Relaxed structures: F-43m ZnS(110) on Ia-3 Ho2O3(110)

4 cells of ZnS(110) on 1 of Ho2O3(110), with [1-1-1] along [1-1-1]; the film is strained by −2.2% and −2.2% in the plane and +1.9% along its normal. The learned potential PET-MAD placed the film on the substrate, for up to three pairs of terminations. DFT then relaxed up to 6 Å on each side of the interface, with the rest of the substrate held and the rest of the film rigid, and the same atoms of each slab alone.

The interface (40 Ho, 60 O, 40 S and 40 Zn atoms), relaxed in r2SCAN+rVV10:
180
Lattice="9.0931 0 0 -3.031 8.573 0 0 0 50.4" pbc="T T F"
O 3.809 2.333 6.931
O 0.842 4.227 6.872
Ho 4.295 0.214 7.051
O 6.609 5.887 7.084
O 2.426 6.913 7.119
Ho 1.524 2.198 7.234
Ho 4.576 6.478 7.272
O -0.674 1.921 7.441
Ho -1.246 4.128 7.422
O 2.256 0.013 7.486
Ho 1.705 5.299 8.593
O 5.21 7.761 8.842
O 5.203 0.79 8.895
O 4.006 5.184 8.87
Ho -1.695 7.21 8.917
Ho 4.366 2.966 8.986
O 6.547 3.356 9.139
O -0.467 5.348 9.133
Ho 7.418 1.241 9.246
O 2.053 3.067 9.163
O 2.029 6.371 10.63
O -0.733 8.477 10.557
Ho 4.343 6.563 10.673
O -0.46 2.288 10.823
Ho -1.501 4.295 10.896
Ho 1.511 8.571 10.907
O 6.536 6.288 10.962
Ho 1.721 2.015 11.124
O 4.027 2.207 11.119
O 6.798 0.069 11.221
Ho -1.319 7.362 12.534
O 6.531 3.208 12.609
O 4.023 5.537 12.619
O -0.469 5.212 12.698
Ho 7.774 1.349 12.775
Ho 1.712 5.636 12.775
O 0.848 0.797 12.94
O 2.039 3.439 12.852
O 0.848 7.782 12.93
Ho 4.35 3.354 13.015
O 3.879 8.567 14.31
Ho 7.381 4.426 14.39
O -2.309 6.666 14.398
O 3.753 1.824 14.543
Ho 1.515 2.143 14.631
Ho 4.546 6.43 14.631
O -0.722 2.463 14.719
O 2.309 6.194 14.863
Ho 1.712 8.434 14.871
O 5.214 4.292 14.951
Ho 7.774 0.933 16.246
O 2.183 3.49 16.322
O -0.848 5.078 16.332
O 0.992 0.848 16.41
Ho 4.35 2.937 16.487
Ho -1.712 7.223 16.487
O 5.07 7.323 16.642
O 0.468 7.648 16.564
O 5.593 1.078 16.652
Ho 1.319 5.497 16.728
O 5.34 4.203 18.022
O 8.101 2.098 18.111
Ho 1.319 2.282 18.102
Ho 4.546 0 18.343
Ho -1.516 4.287 18.343
O 2.563 6.57 18.255
O 3.5 2.003 18.431
Ho 4.743 6.291 18.584
O -2.039 6.475 18.575
O 0.722 4.37 18.664
Ho 4.736 3.073 19.992
O 1.004 1.249 20.051
O 0.456 7.511 20.057
O 5.582 0.918 20.163
Ho 7.768 1.335 20.17
Ho 1.707 5.639 20.2
O 6.929 3.49 20.328
O 3.865 5.099 20.34
O 5.07 7.727 20.253
Ho -1.737 7.647 20.424
O 3.704 2.312 21.822
O 0.846 4.263 21.771
Ho 4.301 0.131 21.856
O 6.75 6.14 21.991
Ho 1.502 2.125 22.093
Ho 4.478 6.417 22.075
O 2.258 6.781 22.143
O 8.408 1.748 22.271
Ho -1.365 4.146 22.269
O -0.898 8.528 22.428
O 6.391 3.064 23.436
O 3.817 4.933 23.375
Ho 1.693 5.179 23.648
Ho 4.319 2.973 23.902
Ho -1.766 7.195 23.857
O 5.076 0.739 23.975
Ho 7.239 1.151 23.968
O 5.162 7.625 24.033
O 2.008 3.008 24.131
O -0.597 5.367 24.163
Zn 4.601 6.657 25.734
Zn 4.561 0.101 25.78
Zn -1.317 4.548 25.835
S 2.283 0.146 25.902
Zn 1.583 2.337 25.902
S 2.331 6.564 25.926
S -0.689 2.347 26.018
S 5.472 4.556 25.974
S 5.344 1.264 27.717
S 2.396 3.409 27.802
S -0.64 5.573 27.832
S 5.366 7.697 27.765
Zn 7.642 1.281 27.919
Zn 4.716 3.501 27.858
Zn 1.653 5.59 27.896
Zn -1.427 7.734 27.882
Zn 4.665 0.264 29.721
Zn 1.641 2.392 29.745
Zn 4.679 6.683 29.733
S 2.365 0.213 29.778
S -0.665 2.354 29.786
Zn -1.39 4.536 29.751
S 5.408 4.502 29.799
S 2.381 6.658 29.79
S 5.394 1.275 31.696
Zn 7.691 1.31 31.696
S 2.363 3.418 31.696
Zn 4.66 3.453 31.696
S -0.669 5.562 31.696
Zn 1.629 5.596 31.696
Zn -1.402 7.739 31.696
S 5.393 7.705 31.696
S 2.362 0.204 33.631
Zn 4.66 0.238 33.63
S -0.668 2.347 33.631
Zn 1.629 2.381 33.63
Zn -1.402 4.524 33.63
S 5.394 4.49 33.631
S 2.362 6.633 33.631
Zn 4.66 6.668 33.63
S 5.394 1.275 35.565
Zn 7.691 1.31 35.565
S 2.363 3.418 35.565
Zn 4.66 3.453 35.565
S -0.669 5.562 35.565
Zn 1.629 5.596 35.565
Zn -1.402 7.739 35.565
S 5.393 7.705 35.565
S 2.362 0.204 37.5
Zn 4.66 0.238 37.5
S -0.668 2.347 37.5
Zn 1.629 2.381 37.5
Zn -1.402 4.524 37.5
S 5.394 4.49 37.5
S 2.362 6.633 37.5
Zn 4.66 6.668 37.5
Zn 7.683 1.297 39.401
Zn 4.652 3.44 39.401
Zn 1.621 5.583 39.401
Zn -1.41 7.727 39.401
S 5.381 1.256 39.458
S 2.35 3.4 39.458
S -0.68 5.543 39.458
S 5.381 7.686 39.458
S 2.363 0.206 41.331
S -0.668 2.35 41.331
S 5.394 4.493 41.331
S 2.363 6.636 41.331
Zn 4.666 0.249 41.456
Zn 1.635 2.392 41.456
Zn -1.396 4.535 41.456
Zn 4.666 6.679 41.456
Zn 7.468 1 42.863
Zn 4.436 3.143 42.863
Zn 1.405 5.286 42.863
Zn -1.626 7.429 42.863
S 5.327 1.186 43.45
S 2.296 3.33 43.45
S -0.735 5.473 43.45
S 5.327 7.616 43.45

The strained slab of F-43m ZnS(110) alone (40 S and 40 Zn atoms), relaxed in r2SCAN+rVV10:
80
Lattice="9.0931 0 0 -3.031 8.573 0 0 0 30.72" pbc="T T F"
S 2.298 0.116 6.506
S -0.731 2.259 6.506
S 5.33 4.403 6.506
S 2.298 6.545 6.506
Zn 1.407 2.071 7.091
Zn 7.469 4.214 7.093
Zn 4.437 6.357 7.093
Zn 1.406 8.5 7.093
Zn 7.7 1.32 8.502
Zn 4.668 3.463 8.503
Zn 1.637 5.607 8.503
Zn -1.393 7.75 8.502
S 5.397 1.278 8.627
S 2.365 3.421 8.626
S -0.666 5.564 8.627
S 5.397 7.708 8.627
S 2.352 0.187 10.505
S -0.678 2.33 10.505
S 5.384 4.473 10.504
S 2.353 6.617 10.505
Zn 4.654 0.226 10.555
Zn 1.623 2.369 10.555
Zn -1.408 4.512 10.555
Zn 4.654 6.656 10.555
S 5.399 1.276 12.46
Zn 7.696 1.31 12.46
S 2.368 3.419 12.46
Zn 4.665 3.453 12.46
S -0.663 5.562 12.46
Zn 1.634 5.596 12.46
Zn -1.397 7.74 12.46
S 5.399 7.705 12.46
S 2.368 0.204 14.395
Zn 4.665 0.238 14.395
S -0.663 2.347 14.395
Zn 1.634 2.381 14.395
Zn -1.397 4.525 14.395
S 5.399 4.49 14.395
S 2.368 6.634 14.395
Zn 4.665 6.668 14.395
S 5.399 1.276 16.329
Zn 7.696 1.31 16.329
S 2.368 3.419 16.329
Zn 4.665 3.453 16.329
S -0.663 5.562 16.329
Zn 1.634 5.596 16.329
Zn -1.397 7.74 16.329
S 5.399 7.705 16.329
S 2.368 0.204 18.264
Zn 4.665 0.238 18.264
S -0.663 2.347 18.264
Zn 1.634 2.381 18.264
Zn -1.397 4.525 18.264
S 5.399 4.49 18.264
S 2.368 6.634 18.264
Zn 4.665 6.668 18.264
S 5.387 1.257 20.222
Zn 7.689 1.297 20.165
S 2.356 3.4 20.222
Zn 4.658 3.441 20.165
S -0.675 5.543 20.222
Zn 1.627 5.584 20.165
Zn -1.405 7.727 20.165
S 5.387 7.686 20.222
S 2.369 0.207 22.095
S -0.662 2.35 22.095
S 5.4 4.493 22.095
S 2.369 6.636 22.095
Zn 4.671 0.249 22.22
Zn 1.64 2.393 22.22
Zn -1.391 4.536 22.22
Zn 4.671 6.679 22.22
Zn 7.473 1 23.627
Zn 4.442 3.143 23.627
Zn 1.411 5.286 23.627
Zn -1.62 7.43 23.627
S 5.333 1.187 24.214
S 2.302 3.33 24.214
S -0.729 5.473 24.214
S 5.333 7.616 24.214

The interface (40 Ho, 60 O, 40 S and 40 Zn atoms), relaxed in r2SCAN+rVV10:
180
Lattice="9.0931 0 0 -3.031 8.573 0 0 0 50.4" pbc="T T F"
O 5.371 7.931 6.849
O 5.105 0.793 6.851
Ho 1.711 5.082 6.881
O 3.893 5.097 6.917
O -0.445 5.47 7.05
Ho 4.335 2.896 7.085
Ho -1.734 7.216 7.11
O 2.014 3.032 7.177
O 6.44 3.249 7.245
Ho 7.255 1.172 7.274
Ho 4.357 6.539 8.48
O -0.756 8.485 8.498
O 2.009 6.332 8.616
Ho -1.49 4.251 8.744
O -0.491 2.248 8.777
Ho 1.489 8.553 8.811
O 6.551 6.285 8.89
O 6.746 0.083 9.142
Ho 1.673 2.008 9.101
O 3.996 2.173 9.125
O 4.045 5.572 10.541
Ho -1.327 7.343 10.513
O 6.543 3.222 10.564
O -0.474 5.216 10.645
Ho 7.751 1.348 10.726
Ho 1.716 5.638 10.744
O 2.035 3.442 10.819
O 0.839 0.787 10.904
O 0.832 7.784 10.885
Ho 4.363 3.365 10.967
O 3.879 8.567 12.291
Ho 7.381 4.426 12.371
O -2.309 6.666 12.379
O 3.753 1.824 12.523
Ho 1.515 2.143 12.611
Ho 4.546 6.43 12.611
O -0.722 2.463 12.699
O 2.309 6.194 12.844
O 5.214 4.292 12.932
Ho 1.712 8.434 12.852
Ho 7.774 0.933 14.227
O 2.183 3.49 14.302
O -0.848 5.078 14.312
O 0.992 0.848 14.39
Ho 4.35 2.937 14.467
Ho -1.712 7.223 14.467
O 0.468 7.648 14.544
O 5.593 1.078 14.633
O 5.07 7.323 14.623
Ho 1.319 5.497 14.708
O 5.34 4.203 16.003
O 8.101 2.098 16.091
Ho 1.319 2.282 16.083
O 2.563 6.57 16.235
Ho 4.546 0 16.323
Ho -1.516 4.287 16.323
O 3.5 2.003 16.412
O 0.722 4.37 16.644
Ho 4.743 6.291 16.564
O -2.039 6.475 16.556
Ho 4.743 3.076 17.939
O 0.992 1.25 18.024
O 0.468 7.495 18.014
O 5.593 0.925 18.102
Ho 7.774 1.349 18.18
Ho 1.712 5.636 18.18
O 6.91 3.495 18.335
O 3.879 5.083 18.345
O 5.07 7.725 18.257
Ho -1.712 7.64 18.42
O 0.826 4.269 19.703
Ho 4.351 0.14 19.807
O 3.761 2.376 19.821
Ho 1.513 2.128 20.043
O 6.784 6.112 19.966
Ho 4.553 6.431 20.039
O 2.324 6.752 20.09
O 8.347 1.894 20.281
Ho -1.314 4.142 20.265
O -0.863 8.557 20.331
Ho 1.741 5.231 21.628
O 5.223 0.834 21.77
O 4.064 5.129 21.806
O 5.206 7.753 21.814
Ho 4.338 2.936 21.929
Ho -1.71 7.233 21.934
O 2.099 3.047 22.027
O 6.527 3.396 22.032
O -0.474 5.375 22.067
Ho 7.417 1.221 22.209
O 2.344 0.077 23.181
O 2.125 6.55 23.242
O -0.339 2.453 23.418
Ho 4.299 6.588 23.513
Ho -1.489 4.267 23.636
Ho 1.491 8.523 23.693
Ho 1.72 1.932 23.871
O 6.526 6.226 24.019
O 6.747 0.085 24.135
O 3.943 2.195 24.093
Zn -1.93 7.057 25.68
Zn 7.341 0.815 25.825
Zn 4.398 2.914 25.838
S 3.601 5.09 25.846
S 6.666 3.009 25.936
S 0.404 7.185 25.939
S 0.521 0.686 26.016
Zn 1.474 5.315 26.44
S 3.568 1.868 27.786
S 6.578 6.125 27.807
S 3.505 8.267 27.777
Zn 1.275 1.703 27.907
S 0.513 3.909 27.908
Zn 7.277 3.955 27.917
Zn 4.301 6.099 27.85
Zn 1.192 8.241 27.863
Zn 7.268 0.679 29.743
S 0.484 0.731 29.825
Zn 4.264 2.857 29.773
S 6.563 2.873 29.812
Zn 1.25 5.009 29.826
S 3.545 5.047 29.778
Zn -1.808 7.129 29.766
S 0.495 7.183 29.797
Zn 1.235 1.786 31.724
S 3.533 1.82 31.724
Zn 7.297 3.93 31.724
S 0.502 3.963 31.724
Zn 4.266 6.073 31.724
S 6.564 6.107 31.724
Zn 1.235 8.216 31.724
S 3.533 8.25 31.724
S 0.502 0.749 33.659
Zn 7.297 0.715 33.658
Zn 4.266 2.858 33.658
S 6.564 2.892 33.659
Zn 1.235 5.001 33.658
S 3.533 5.035 33.659
Zn -1.796 7.144 33.658
S 0.501 7.178 33.659
Zn 1.235 1.786 35.593
S 3.533 1.82 35.593
Zn 7.297 3.93 35.593
S 0.502 3.963 35.593
Zn 4.266 6.073 35.593
S 6.564 6.107 35.593
Zn 1.235 8.216 35.593
S 3.533 8.25 35.593
S 0.502 0.749 37.528
Zn 7.297 0.715 37.528
Zn 4.266 2.858 37.528
S 6.564 2.892 37.528
Zn 1.235 5.001 37.528
S 3.533 5.035 37.528
Zn -1.796 7.144 37.528
S 0.501 7.178 37.528
Zn 1.244 1.798 39.429
Zn 7.306 3.941 39.429
Zn 4.275 6.084 39.429
Zn 1.244 8.228 39.429
S 3.546 1.838 39.486
S 0.515 3.981 39.486
S 6.577 6.125 39.486
S 3.546 8.268 39.486
S 0.499 0.747 41.359
S 6.561 2.891 41.359
S 3.53 5.034 41.359
S 0.499 7.177 41.359
Zn 7.289 0.705 41.484
Zn 4.258 2.849 41.484
Zn 1.226 4.992 41.484
Zn -1.804 7.135 41.484
Zn 1.453 2.1 42.891
Zn 7.515 4.243 42.891
Zn 4.484 6.387 42.891
Zn 1.453 8.53 42.891
S 3.594 1.912 43.478
S 0.563 4.056 43.478
S 6.625 6.199 43.478
S 3.594 8.342 43.478
